Relaxed structures from a DFT study of the etch step (*Ge)SiI3 + I2(g) → *GeI + SiI4(g) (I2 breaking the last Si-Ge back bond) on Ge(111), with one H on each top Ge atom

They can include metastable forms, forms that only their symmetry keeps from distorting, and reference structures, such as a clean host or a free molecule. Many lattices were held, and may come from another functional. Learned potentials proposed many of the starting structures, and made any amorphous part.

A slab (54 Ge, 17 H, 5 I and 1 Si atoms), relaxed in r2SCAN+rVV10 with the first 27 atoms held:
77
Lattice="11.9997 0 0 -5.9999 10.3921 0 0 0 30" pbc="T T F"
H 0 0 6
H 4 0 6
H 8 0 6
H -2 3.464 6
H 2 3.464 6
H 6 3.464 6
H -4 6.928 6
H 0 6.928 6
H 4 6.928 6
Ge 0 0 7.541
Ge 4 0 7.541
Ge 8 0 7.541
Ge -2 3.464 7.541
Ge 2 3.464 7.541
Ge 6 3.464 7.541
Ge -4 6.928 7.541
Ge 0 6.928 7.541
Ge 4 6.928 7.541
Ge 0 2.309 8.358
Ge 4 2.309 8.358
Ge 8 2.309 8.358
Ge -2 5.773 8.358
Ge 2 5.773 8.358
Ge 6 5.773 8.358
Ge -4 9.237 8.358
Ge 0 9.237 8.358
Ge 4 9.237 8.358
Ge 0 2.301 10.793
Ge 4.008 2.316 10.793
Ge 8.008 2.305 10.791
Ge -1.998 5.762 10.788
Ge 2.005 5.763 10.809
Ge 6.002 5.767 10.808
Ge -4.01 9.235 10.791
Ge 0.01 9.222 10.791
Ge 3.999 9.226 10.807
Ge 6.007 1.141 11.577
Ge 10.002 1.145 11.618
Ge 2.014 1.155 11.587
Ge 0.001 4.608 11.613
Ge 8.006 4.612 11.619
Ge -2.005 8.079 11.571
Ge 5.996 8.072 11.645
Ge 4.006 4.621 11.66
Ge 2.01 8.065 11.653
Ge 6.008 1.127 13.999
Ge 2.028 1.163 14.013
Ge -2.01 8.095 13.99
Ge 10.006 1.15 14.061
Ge -0.001 4.614 14.054
Ge 4.012 4.593 14.134
Ge 8.009 4.614 14.065
Ge 1.992 8.071 14.122
Ge 6.015 8.095 14.108
Ge 0.038 0.038 14.818
Ge 7.998 0.008 14.848
Ge 6.036 3.408 14.826
Ge -1.992 3.457 14.849
Ge -3.97 6.93 14.841
Ge -0.051 6.928 14.82
Ge -1.985 10.386 14.811
Ge 1.982 3.445 14.857
Ge 4.017 6.923 14.932
H 0.119 0.127 16.352
H 7.943 0.064 16.393
H 6.102 3.277 16.36
H 1.928 3.383 16.397
H -1.986 3.457 16.399
H -3.892 6.962 16.386
H -0.19 6.966 16.355
H -1.956 10.361 16.356
Si 4.019 6.945 17.362
I 5.814 5.512 18.347
I 1.912 6.144 18.32
I 4.417 9.17 18.355
I 3.96 2.591 18.681
I 2.077 0.639 18.813

A slab (54 Ge, 17 H, 5 I and 1 Si atoms), relaxed in r2SCAN+rVV10 with the first 27 atoms held:
77
Lattice="11.9997 0 0 -5.9999 10.3921 0 0 0 30" pbc="T T F"
H 0 0 6
H 4 0 6
H 8 0 6
H -2 3.464 6
H 2 3.464 6
H 6 3.464 6
H -4 6.928 6
H 0 6.928 6
H 4 6.928 6
Ge 0 0 7.541
Ge 4 0 7.541
Ge 8 0 7.541
Ge -2 3.464 7.541
Ge 2 3.464 7.541
Ge 6 3.464 7.541
Ge -4 6.928 7.541
Ge 0 6.928 7.541
Ge 4 6.928 7.541
Ge 0 2.309 8.358
Ge 4 2.309 8.358
Ge 8 2.309 8.358
Ge -2 5.773 8.358
Ge 2 5.773 8.358
Ge 6 5.773 8.358
Ge -4 9.237 8.358
Ge 0 9.237 8.358
Ge 4 9.237 8.358
Ge 0.014 2.299 10.79
Ge 4.007 2.296 10.799
Ge 8.003 2.303 10.797
Ge -1.994 5.776 10.777
Ge 2.004 5.764 10.798
Ge 6.004 5.762 10.801
Ge -3.996 9.235 10.805
Ge -0.005 9.248 10.802
Ge 4.005 9.235 10.803
Ge 2.014 1.149 11.634
Ge 10.012 1.155 11.607
Ge -0.004 4.612 11.584
Ge 4.004 4.607 11.623
Ge 8.019 4.617 11.592
Ge -1.996 8.074 11.61
Ge 2.002 8.078 11.611
Ge 5.996 8.068 11.636
Ge 6.006 1.158 11.653
Ge 10.025 1.16 14.045
Ge 0.005 4.605 14.006
Ge 8.01 4.611 14.018
Ge -2 8.103 14.046
Ge 2.039 1.157 14.079
Ge 5.996 1.169 14.107
Ge 4 4.537 14.087
Ge 1.934 8.118 14.074
Ge 6.042 8.094 14.115
Ge 3.967 6.911 14.685
Ge 0.031 0.028 14.847
Ge -1.99 3.47 14.82
Ge -3.961 6.898 14.85
Ge -0.034 6.892 14.828
Ge 8.025 0.038 14.85
Ge 1.958 3.456 14.879
Ge 6.051 3.478 14.892
Ge -1.984 10.382 14.908
H 0.06 0.043 16.39
H 8.073 0.042 16.394
H -1.982 3.481 16.369
H 1.896 3.48 16.417
H 6.111 3.532 16.43
H -3.949 6.887 16.398
H -0.031 6.859 16.373
H -2.002 10.32 16.447
I 3.64 6.277 17.449
I 4.016 2.518 18.088
I 0.675 8.954 18.732
I 4.52 9.988 18.943
Si 2.94 8.153 19.067
I 3.134 6.958 21.17

A slab (54 Ge, 17 H, 5 I and 1 Si atoms), relaxed in r2SCAN+rVV10 with the first 27 atoms held:
77
Lattice="11.9997 0 0 -5.9999 10.3921 0 0 0 30" pbc="T T F"
H 0 0 6
H 4 0 6
H 8 0 6
H -2 3.464 6
H 2 3.464 6
H 6 3.464 6
H -4 6.928 6
H 0 6.928 6
H 4 6.928 6
Ge 0 0 7.541
Ge 4 0 7.541
Ge 8 0 7.541
Ge -2 3.464 7.541
Ge 2 3.464 7.541
Ge 6 3.464 7.541
Ge -4 6.928 7.541
Ge 0 6.928 7.541
Ge 4 6.928 7.541
Ge 0 2.309 8.358
Ge 4 2.309 8.358
Ge 8 2.309 8.358
Ge -2 5.773 8.358
Ge 2 5.773 8.358
Ge 6 5.773 8.358
Ge -4 9.237 8.358
Ge 0 9.237 8.358
Ge 4 9.237 8.358
Ge -0.008 2.306 10.793
Ge 4.006 2.307 10.784
Ge 8.001 2.303 10.799
Ge -2.003 5.764 10.797
Ge 1.985 5.764 10.798
Ge 6.001 5.77 10.805
Ge -4.007 9.227 10.795
Ge -0.011 9.233 10.795
Ge 3.994 9.231 10.805
Ge 2.007 1.149 11.568
Ge 6 1.15 11.612
Ge 10.001 1.147 11.63
Ge -0.009 4.608 11.633
Ge 3.995 4.618 11.603
Ge 8.001 4.61 11.626
Ge -2.006 8.074 11.612
Ge 1.993 8.075 11.613
Ge 5.989 8.074 11.648
Ge 2.04 1.151 13.985
Ge 4.002 4.607 14.049
Ge 6.004 1.157 14.052
Ge 10.013 1.161 14.077
Ge 0.012 4.604 14.08
Ge 8.017 4.606 14.072
Ge -1.982 8.075 14.051
Ge 1.981 8.091 14.063
Ge 6.05 8.105 14.125
Ge 0.053 0.047 14.828
Ge 8.004 0.009 14.844
Ge 2.011 3.423 14.834
Ge 6.008 3.465 14.846
Ge 4.004 6.943 14.821
Ge -1.99 10.385 14.829
Ge -1.984 3.462 14.886
Ge -3.96 6.91 14.87
Ge 0 6.912 14.858
H 3.98 0.013 16.378
H 7.967 0.015 16.39
H 0.178 0.137 16.366
H 1.981 3.318 16.378
H -1.983 3.461 16.432
H 5.995 3.457 16.396
H -3.935 6.913 16.418
H -0.041 6.917 16.402
I 3.051 5.991 17.28
I 4.464 9.518 18.452
I 0.737 4.406 18.968
Si 2.865 7.801 19.073
I 0.615 8.683 19.061
I 3.488 6.776 21.162

A slab (54 Ge, 17 H, 5 I and 1 Si atoms), relaxed in r2SCAN+rVV10 with the first 27 atoms held:
77
Lattice="11.9997 0 0 -5.9999 10.3921 0 0 0 30" pbc="T T F"
H 0 0 6
H 4 0 6
H 8 0 6
H -2 3.464 6
H 2 3.464 6
H 6 3.464 6
H -4 6.928 6
H 0 6.928 6
H 4 6.928 6
Ge 0 0 7.541
Ge 4 0 7.541
Ge 8 0 7.541
Ge -2 3.464 7.541
Ge 2 3.464 7.541
Ge 6 3.464 7.541
Ge -4 6.928 7.541
Ge 0 6.928 7.541
Ge 4 6.928 7.541
Ge 0 2.309 8.358
Ge 4 2.309 8.358
Ge 8 2.309 8.358
Ge -2 5.773 8.358
Ge 2 5.773 8.358
Ge 6 5.773 8.358
Ge -4 9.237 8.358
Ge 0 9.237 8.358
Ge 4 9.237 8.358
Ge -0.008 2.308 10.8
Ge 3.997 2.301 10.79
Ge 7.996 2.307 10.8
Ge -2.007 5.774 10.797
Ge 1.989 5.77 10.793
Ge 5.997 5.772 10.793
Ge -4 9.239 10.794
Ge -0.005 9.235 10.796
Ge 3.995 9.239 10.8
Ge 1.997 1.155 11.615
Ge 5.997 1.15 11.618
Ge 9.995 1.152 11.633
Ge -0.008 4.617 11.62
Ge 3.993 4.614 11.588
Ge 7.997 4.617 11.617
Ge -2.003 8.081 11.62
Ge 1.998 8.078 11.617
Ge 6 8.082 11.606
Ge 3.996 4.593 14.025
Ge 9.997 1.147 14.083
Ge 2.007 1.154 14.057
Ge 6.001 1.151 14.061
Ge -0.005 4.613 14.065
Ge 8.001 4.615 14.059
Ge -1.997 8.081 14.064
Ge 1.983 8.087 14.067
Ge 6.028 8.089 14.051
Ge 2 3.462 14.845
Ge 5.996 3.466 14.827
Ge 4.012 6.916 14.765
Ge -5.988 10.391 14.846
Ge 9.998 3.459 14.859
Ge -3.99 6.918 14.855
Ge -0.003 6.918 14.86
Ge -1.996 10.39 14.851
Ge 1.995 10.389 14.865
H 4.007 -0.001 16.401
H -2.002 3.472 16.409
H 2.024 3.461 16.394
H 5.965 3.492 16.371
H -3.989 6.923 16.403
H -0.002 6.92 16.409
H -5.941 10.369 16.395
H 1.975 10.379 16.41
I 4.087 6.849 17.333
I 10.227 0.599 18.832
I 6.769 2.53 19.113
I 0.82 8.962 19.291
Si 8.032 0.597 19.899
I 8.311 0.705 22.317

A slab (54 Ge, 17 H, 5 I and 1 Si atoms), relaxed in r2SCAN+rVV10 with the first 27 atoms held:
77
Lattice="11.9997 0 0 -5.9999 10.3921 0 0 0 30" pbc="T T F"
H 0 0 6
H 4 0 6
H 8 0 6
H -2 3.464 6
H 2 3.464 6
H 6 3.464 6
H -4 6.928 6
H 0 6.928 6
H 4 6.928 6
Ge 0 0 7.541
Ge 4 0 7.541
Ge 8 0 7.541
Ge -2 3.464 7.541
Ge 2 3.464 7.541
Ge 6 3.464 7.541
Ge -4 6.928 7.541
Ge 0 6.928 7.541
Ge 4 6.928 7.541
Ge 0 2.309 8.358
Ge 4 2.309 8.358
Ge 8 2.309 8.358
Ge -2 5.773 8.358
Ge 2 5.773 8.358
Ge 6 5.773 8.358
Ge -4 9.237 8.358
Ge 0 9.237 8.358
Ge 4 9.237 8.358
Ge -0.002 2.305 10.788
Ge 4.01 2.317 10.79
Ge 8.002 2.299 10.793
Ge -2.003 5.762 10.791
Ge 1.999 5.769 10.808
Ge 5.997 5.77 10.807
Ge -4.013 9.232 10.792
Ge 0.004 9.222 10.793
Ge 3.995 9.226 10.808
Ge 6.001 1.138 11.589
Ge 10.004 1.147 11.614
Ge 2.012 1.157 11.572
Ge -0.001 4.609 11.615
Ge 4 4.623 11.647
Ge 8 4.609 11.612
Ge -2.009 8.077 11.578
Ge 2.003 8.07 11.66
Ge 5.99 8.074 11.653
Ge 6.001 1.132 14.015
Ge 2.025 1.163 13.993
Ge -2.017 8.095 14
Ge 10.009 1.156 14.056
Ge 0.003 4.616 14.059
Ge 4.014 4.603 14.111
Ge 8.005 4.618 14.054
Ge 1.984 8.088 14.134
Ge 6.007 8.097 14.123
Ge 0.041 0.046 14.824
Ge 1.998 3.444 14.844
Ge 6.028 3.419 14.818
Ge -1.996 3.462 14.839
Ge -3.977 6.926 14.844
Ge -0.055 6.929 14.823
Ge -2.002 10.387 14.815
Ge 8.003 0.028 14.855
Ge 4 6.92 14.934
H 0.148 0.149 16.358
H 7.983 0.109 16.396
H 6.071 3.309 16.351
H 1.991 3.363 16.389
H -1.995 3.46 16.39
H -3.896 6.948 16.39
H -0.193 6.94 16.357
H -2.034 10.378 16.36
Si 4.027 6.916 17.363
I 5.766 5.465 18.348
I 4.378 9.144 18.32
I 1.895 6.071 18.354
I 0.275 9.157 18.671
I 5.569 1.384 18.791

A slab (54 Ge, 17 H, 5 I and 1 Si atoms), relaxed in r2SCAN+rVV10 with the first 27 atoms held:
77
Lattice="11.9997 0 0 -5.9999 10.3921 0 0 0 30" pbc="T T F"
H 0 0 6
H 4 0 6
H 8 0 6
H -2 3.464 6
H 2 3.464 6
H 6 3.464 6
H -4 6.928 6
H 0 6.928 6
H 4 6.928 6
Ge 0 0 7.541
Ge 4 0 7.541
Ge 8 0 7.541
Ge -2 3.464 7.541
Ge 2 3.464 7.541
Ge 6 3.464 7.541
Ge -4 6.928 7.541
Ge 0 6.928 7.541
Ge 4 6.928 7.541
Ge 0 2.309 8.358
Ge 4 2.309 8.358
Ge 8 2.309 8.358
Ge -2 5.773 8.358
Ge 2 5.773 8.358
Ge 6 5.773 8.358
Ge -4 9.237 8.358
Ge 0 9.237 8.358
Ge 4 9.237 8.358
Ge -0.011 2.302 10.795
Ge 4.001 2.32 10.79
Ge 8.012 2.304 10.795
Ge -2.005 5.759 10.79
Ge 1.998 5.759 10.807
Ge 5.995 5.764 10.808
Ge -4.012 9.226 10.789
Ge 0.014 9.226 10.788
Ge 3.996 9.221 10.809
Ge 2.004 1.148 11.569
Ge 6.001 1.148 11.568
Ge 10.001 1.136 11.636
Ge -0.005 4.608 11.622
Ge 7.999 4.611 11.624
Ge -1.998 8.079 11.562
Ge 2.005 8.062 11.648
Ge 3.999 4.62 11.659
Ge 5.994 8.069 11.651
Ge 2 1.165 13.992
Ge 6.013 1.158 13.991
Ge -1.991 8.074 13.984
Ge 10.003 1.145 14.086
Ge -0.002 4.612 14.067
Ge 4.006 4.609 14.123
Ge 8.005 4.617 14.069
Ge 1.998 8.076 14.112
Ge 6.015 8.087 14.117
Ge -1.994 10.391 14.731
Ge 0.037 0.024 14.85
Ge 7.978 0.012 14.845
Ge 1.991 3.438 14.844
Ge 6.021 3.431 14.842
Ge -3.955 6.934 14.837
Ge -0.027 6.927 14.838
Ge 10.001 3.458 14.855
Ge 4.009 6.927 14.942
H -1.992 10.333 16.316
H 0.144 0.098 16.387
H 7.876 0.085 16.383
H 1.958 3.321 16.379
H 6.06 3.314 16.377
H -1.994 3.468 16.406
H -3.832 6.984 16.374
H -0.143 6.976 16.376
Si 4.01 6.914 17.36
I 4.038 1.215 18.18
I 2.043 5.77 18.284
I 5.979 5.761 18.267
I 4.012 9.187 18.3
I 4.053 2.498 20.59

A slab (54 Ge, 17 H, 5 I and 1 Si atoms), relaxed in r2SCAN+rVV10 with the first 27 atoms held:
77
Lattice="11.9997 0 0 -5.9999 10.3921 0 0 0 30" pbc="T T F"
H 0 0 6
H 4 0 6
H 8 0 6
H -2 3.464 6
H 2 3.464 6
H 6 3.464 6
H -4 6.928 6
H 0 6.928 6
H 4 6.928 6
Ge 0 0 7.541
Ge 4 0 7.541
Ge 8 0 7.541
Ge -2 3.464 7.541
Ge 2 3.464 7.541
Ge 6 3.464 7.541
Ge -4 6.928 7.541
Ge 0 6.928 7.541
Ge 4 6.928 7.541
Ge 0 2.309 8.358
Ge 4 2.309 8.358
Ge 8 2.309 8.358
Ge -2 5.773 8.358
Ge 2 5.773 8.358
Ge 6 5.773 8.358
Ge -4 9.237 8.358
Ge 0 9.237 8.358
Ge 4 9.237 8.358
Ge -0.003 2.305 10.788
Ge 4.009 2.316 10.79
Ge 8.001 2.301 10.794
Ge -1.999 5.759 10.791
Ge 2.002 5.769 10.807
Ge 6.002 5.771 10.807
Ge -4.008 9.231 10.792
Ge 0.007 9.219 10.793
Ge 3.999 9.229 10.808
Ge 6 1.136 11.585
Ge 10.003 1.149 11.617
Ge 2.01 1.156 11.571
Ge 0.004 4.609 11.62
Ge 4.003 4.623 11.645
Ge 8.004 4.61 11.62
Ge -2.006 8.074 11.579
Ge 2.009 8.071 11.659
Ge 5.994 8.075 11.652
Ge 5.994 1.134 14.011
Ge 2.019 1.16 13.99
Ge -2.019 8.092 14
Ge 10.006 1.157 14.058
Ge 0.002 4.617 14.065
Ge 4.008 4.602 14.108
Ge 8.005 4.615 14.065
Ge 1.982 8.091 14.134
Ge 6.004 8.092 14.121
Ge 0.037 0.04 14.823
Ge 1.995 3.438 14.844
Ge 6.022 3.42 14.818
Ge -3.979 6.925 14.849
Ge -0.056 6.931 14.825
Ge -2.006 10.387 14.811
Ge 7.997 0.033 14.851
Ge -1.994 3.461 14.851
Ge 3.995 6.918 14.93
H 0.145 0.141 16.358
H 7.97 0.114 16.392
H 6.057 3.311 16.352
H 1.989 3.353 16.389
H -1.992 3.459 16.402
H -0.201 6.944 16.359
H -3.901 6.95 16.394
H -2.04 10.38 16.356
Si 3.994 6.917 17.358
I 1.86 6.062 18.333
I 4.329 9.153 18.301
I 5.721 5.472 18.368
I 0.238 9.173 18.681
I 5.508 1.39 18.816

A slab (54 Ge, 17 H and 1 I atoms), relaxed in r2SCAN+rVV10 with the first 27 atoms held:
72
Lattice="11.9997 0 0 -5.9999 10.3921 0 0 0 30" pbc="T T F"
H 0 0 6
H 4 0 6
H 8 0 6
H -2 3.464 6
H 2 3.464 6
H 6 3.464 6
H -4 6.928 6
H 0 6.928 6
H 4 6.928 6
Ge 0 0 7.541
Ge 4 0 7.541
Ge 8 0 7.541
Ge -2 3.464 7.541
Ge 2 3.464 7.541
Ge 6 3.464 7.541
Ge -4 6.928 7.541
Ge 0 6.928 7.541
Ge 4 6.928 7.541
Ge 0 2.309 8.358
Ge 4 2.309 8.358
Ge 8 2.309 8.358
Ge -2 5.773 8.358
Ge 2 5.773 8.358
Ge 6 5.773 8.358
Ge -4 9.237 8.358
Ge 0 9.237 8.358
Ge 4 9.237 8.358
Ge -0.003 2.311 10.798
Ge 3.996 2.306 10.795
Ge 7.997 2.308 10.798
Ge -2.004 5.773 10.798
Ge 1.997 5.774 10.796
Ge 5.999 5.771 10.796
Ge -3.996 9.241 10.795
Ge -0.005 9.239 10.796
Ge 4 9.238 10.797
Ge 1.997 1.156 11.619
Ge 5.998 1.155 11.619
Ge 9.999 1.153 11.62
Ge 0 4.62 11.618
Ge 3.999 4.615 11.608
Ge 7.998 4.617 11.619
Ge -2.001 8.081 11.619
Ge 1.999 8.084 11.609
Ge 6.006 8.082 11.607
Ge 10.004 1.15 14.064
Ge 2.002 1.154 14.063
Ge 6.004 1.153 14.063
Ge 0.004 4.618 14.062
Ge 4.004 4.59 14.052
Ge 8.004 4.617 14.063
Ge -1.995 8.082 14.064
Ge 1.985 8.092 14.057
Ge 6.029 8.09 14.053
Ge -1.994 3.461 14.844
Ge 4.01 6.922 14.766
Ge -1.996 10.391 14.847
Ge 0.004 -0.001 14.857
Ge 8.005 0.001 14.858
Ge 2 3.46 14.856
Ge 6.011 3.459 14.857
Ge -3.986 6.921 14.861
Ge 0.001 6.923 14.857
H -1.991 3.462 16.394
H 2.012 3.458 16.404
H 6.005 3.456 16.405
H -3.987 6.927 16.409
H 0.005 6.929 16.405
H -5.987 10.384 16.405
H -1.993 10.389 16.397
H 2.002 10.388 16.406
I 4.037 6.893 17.335
